Relaxed structures: Fm-3m NdSe(100) on Fm-3m Cu(110)

3 cells of NdSe(100) on 6 of Cu(110), with [011] along [1-1-2]; the film is strained by +3.8% and −2.1% in the plane and +0.0% along its normal. The learned potential PET-MAD placed the film on the substrate, for up to three pairs of terminations. DFT then relaxed up to 6 Å on each side of the interface, with the rest of the substrate held and the rest of the film rigid, and the same atoms of each slab alone.

The interface (60 Cu, 12 Nd and 12 Se atoms), relaxed in r2SCAN+rVV10:
84
Lattice="2.5239 3.5694 0 -10.0957 7.1388 0 0 0 36" pbc="T T F"
Cu -1.258 1.783 6.512
Cu -6.306 5.352 6.512
Cu -3.782 5.352 6.512
Cu -1.258 5.352 6.512
Cu -8.83 8.921 6.512
Cu -6.306 8.921 6.512
Cu -5.044 3.568 7.647
Cu -2.52 3.568 7.647
Cu 0.004 3.568 7.647
Cu -10.092 7.137 7.647
Cu -7.568 7.137 7.647
Cu -5.044 7.137 7.647
Cu -1.257 1.785 8.944
Cu -6.305 5.354 8.944
Cu -3.781 5.354 8.944
Cu -1.257 5.354 8.944
Cu -8.829 8.924 8.944
Cu -6.305 8.924 8.944
Cu 0.001 0 10.179
Cu -5.046 3.569 10.179
Cu -2.523 3.569 10.179
Cu 0.001 3.569 10.179
Cu -7.57 7.139 10.179
Cu -5.046 7.139 10.179
Cu -1.262 1.785 11.418
Cu 1.262 1.785 11.418
Cu -6.31 5.354 11.418
Cu -3.786 5.354 11.418
Cu -1.262 5.354 11.418
Cu -6.31 8.924 11.418
Cu -5.05 7.139 12.649
Cu 0.002 0.001 12.667
Cu -2.529 3.569 12.667
Cu -0.001 3.57 12.663
Cu -7.574 7.144 12.699
Cu -2.524 7.134 12.698
Cu -1.265 1.785 13.916
Cu -6.313 5.354 13.931
Cu -1.275 5.348 13.953
Cu -3.785 5.351 13.952
Cu -8.826 8.93 13.952
Cu -6.316 8.928 13.953
Cu -2.546 3.557 15.147
Cu -0.004 3.569 15.147
Cu -5.052 7.139 15.087
Cu -10.082 7.154 15.146
Cu -5.049 3.574 15.245
Cu -7.578 7.135 15.246
Cu -1.27 1.786 16.395
Cu -3.773 5.347 16.52
Cu -1.319 5.32 16.524
Cu -6.316 5.353 16.464
Cu -6.335 8.933 16.524
Cu -8.786 8.96 16.522
Cu -5.056 7.139 17.459
Cu 0.02 0.116 17.573
Cu -2.556 3.461 17.574
Cu -0.006 3.567 17.601
Cu -5.08 3.605 17.812
Cu -7.553 7.103 17.814
Nd -1.611 4.836 19.858
Nd -8.465 9.442 19.856
Nd -5.039 7.138 20.112
Se -4.609 4.187 20.281
Se -7.993 6.52 20.284
Se -1.251 1.785 20.354
Se -1.674 4.761 23.105
Se -8.401 9.516 23.105
Nd -1.252 1.785 23.244
Nd -4.627 4.161 23.236
Nd -7.973 6.547 23.237
Se -5.038 7.139 23.165
Se -1.252 1.784 26.148
Se -4.618 4.163 26.148
Se -7.983 6.543 26.148
Nd -1.673 4.759 26.179
Nd -5.038 7.139 26.179
Nd -8.404 9.518 26.179
Nd -1.255 1.785 29.051
Nd -4.62 4.164 29.051
Nd -7.985 6.544 29.051
Se -1.674 4.759 29.356
Se -5.039 7.138 29.356
Se -8.404 9.518 29.356

The strained slab of Fm-3m NdSe(100) alone (12 Nd and 12 Se atoms), relaxed in r2SCAN+rVV10:
24
Lattice="2.5239 3.5694 0 -10.0957 7.1388 0 0 0 23.04" pbc="T T F"
Se -1.248 1.79 6.951
Se -4.614 4.17 6.951
Se -7.979 6.549 6.951
Nd -1.669 4.765 7.307
Nd -5.034 7.144 7.306
Nd -8.399 9.524 7.307
Nd -1.249 1.788 10.026
Nd -4.614 4.168 10.026
Nd -7.979 6.547 10.026
Se -1.669 4.762 10.136
Se -5.034 7.142 10.136
Se -8.4 9.522 10.136
Se -1.248 1.785 13.018
Se -4.614 4.164 13.018
Nd -1.669 4.76 13.049
Se -7.979 6.544 13.018
Nd -5.034 7.14 13.049
Nd -8.4 9.519 13.049
Nd -1.251 1.786 15.921
Nd -4.616 4.165 15.921
Nd -7.981 6.545 15.921
Se -1.67 4.76 16.227
Se -5.035 7.139 16.227
Se -8.4 9.519 16.227
